Relaxed structures from a DFT study of Cl on O's site in amorphous In-Ga-Zn oxide (In:Ga:Zn = 1:3:2)

They can include metastable forms and reference structures, such as a clean host or a free molecule. Learned potentials proposed many of the starting structures, and made any amorphous part.

A periodic cell (Ga36In12O96Zn24), relaxed in r2SCAN:
168
Lattice="12.8426 0 0 0 12.8426 0 0 0 12.8426" pbc="T T T"
O 6.625 9.919 0.055
In 2.06 3.049 0.23
O 8.44 11.826 0.205
Ga 10.237 12.115 0.19
In 8.883 2.587 0.334
Ga 5.948 2.824 0.317
In 3.619 6.377 0.32
Zn 10.153 7.731 0.281
O 4.221 8.603 0.268
Zn 0.139 5.79 0.397
Zn 11.951 2.803 0.647
O 7.293 4.026 0.717
O 0.738 12.012 0.714
O 1.704 6.828 0.836
O 10.389 3.865 0.888
O 11.387 6.55 1.213
In 4.52 10.514 1.244
In 7.299 6.066 1.308
O 9.712 9.269 1.332
O 2.25 1.246 1.397
O 0.602 4.077 1.415
Ga 7.373 0.005 1.463
O 4.583 2.828 1.514
Zn 0.888 8.36 1.589
O 5.476 12.441 1.628
Zn 7.808 9.619 1.668
O 10.904 11.912 1.893
O 6.715 7.926 2.049
O 8.834 1.241 2.055
Ga 10.504 5.224 2.127
Zn 4.145 0.999 2.186
O 4.164 5.846 2.29
O 12.671 9.762 2.396
Ga 10.882 10.087 2.419
O 2.629 10.309 2.393
Ga 1.023 11.198 2.383
Ga 10.489 0.636 2.731
Zn 0.792 1.405 2.729
O 11.761 1.945 2.658
O 8.831 5.704 2.691
O 7.776 11.365 2.653
Zn 4.961 4.161 2.886
Zn 0.549 5.103 3.104
O 1.24 7.178 3.345
O 5.133 10.072 3.304
O 6.633 1.205 3.528
Ga 2.973 6.486 3.517
Zn 6.013 11.847 3.595
O 11.53 4.842 3.686
Zn 5.788 8.197 3.695
O 0.904 12.489 3.658
O 4.02 0.301 4.058
O 6.427 4.896 4.084
O 10.232 10.186 4.13
Ga 8.3 1.673 4.203
O 2.134 4.96 4.184
O 9.117 3.351 4.305
Zn 8.812 11.477 4.332
O 9.799 0.424 4.426
O 1.614 2.077 4.392
Zn 11.137 3.018 4.371
Ga 8.254 5.015 4.358
In 3.301 9.956 4.422
O 4.363 3.36 4.589
O 3.888 7.748 4.563
Ga 2.266 0.385 4.837
O 11.748 7.59 4.883
Ga 0.723 7.769 5.019
Ga 2.554 3.461 5.106
O 1.345 9.467 5.124
In 5.404 1.465 5.238
O 7.127 11.601 5.283
Zn 10.997 5.891 5.374
O 9.083 6.319 5.425
O 6.838 8.467 5.37
Ga 10.831 9.053 5.408
Ga 5.594 4.41 5.742
O 2.393 11.581 5.75
O 7.673 1.529 5.96
O 11.438 2.32 6.145
Ga 6.385 10.106 6.097
O 4.574 10.387 6.158
Ga 8.227 7.691 6.343
Zn 11.074 0.464 6.404
Ga 0.742 10.803 6.358
O 1.501 6.919 6.479
Zn 3.499 7.224 6.479
O 3.045 0.975 6.591
O 7.264 4.708 6.648
O 11.95 9.853 6.614
O 9.522 8.938 6.681
O 5.392 2.865 6.845
O 12.043 5.07 6.769
O 4.644 5.648 6.769
O 2.204 3.654 6.899
Ga 3.878 12.03 6.902
O 12.76 12.392 7.011
O 5.471 0.176 7.087
Zn 7.976 2.952 7.203
O 9.671 12.278 7.191
In 7.647 12.654 7.269
Ga 11.387 3.505 7.555
Ga 0.578 5.873 7.727
O 7.206 10.553 7.69
Zn 10.237 10.563 7.657
Ga 2.298 2.076 7.843
O 9.592 3.536 8.094
Zn 3.549 4.657 8.141
O 7.49 7.568 8.059
O 3.794 8.224 8.137
In 6.476 5.792 8.214
O 1.203 10.145 8.162
Ga 5.406 1.667 8.276
Zn 12.503 8.93 8.325
Ga 2.925 9.789 8.638
O 3.501 11.554 8.626
O 7.237 1.635 8.663
O 12.425 7.111 8.787
O 3.819 2.699 8.941
O 1.907 5.385 8.934
O 1.221 1.369 9.102
O 12.245 3.669 9.149
In 0.187 12.254 9.087
In 7.095 9.308 9.286
O 11.388 10.307 9.251
O 4.808 5.742 9.483
O 11.545 0.87 9.802
Ga 9.195 4.054 9.786
Ga 4.27 7.587 9.846
O 7.535 5.046 9.97
O 5.166 0.748 10.114
Ga 12.789 2.276 10.169
O 10.096 5.567 10.326
Ga 11.65 6.536 10.367
O 3.549 9.569 10.365
O 6.328 11.02 10.366
O 5.973 8.039 10.536
O 8.608 12.631 10.514
Zn 7.138 1.079 10.605
O 8.691 9.713 10.648
In 4.383 11.596 10.56
Ga 9.99 0.97 10.72
Ga 4.104 2.169 10.7
Ga 1.874 5.635 10.74
Ga 10.517 9.696 10.741
O 9.065 2.626 10.943
Zn 8.528 6.456 10.977
O 1.079 11.934 10.955
Zn 5.794 5.074 11.067
O 2.964 7.113 11.078
O 0.146 5.747 11.319
O 10.932 8 11.281
O 5.401 3.227 11.441
Ga 7.714 11.063 11.554
O 2.803 1.542 11.728
Zn 2.598 8.947 11.938
O 0.246 2.501 11.967
O 2.856 4.619 11.979
O 11.186 10.921 11.997
Ga 0.21 10.866 12.181
Ga 6.005 8.227 12.451
O 0.855 9.234 12.539
O 3.544 11.643 12.477
Ga 2.133 0.022 12.595
O 10.466 1.041 12.57
O 5.678 6.291 12.613
O 8.261 7.208 12.626
O 7.057 1.357 12.817
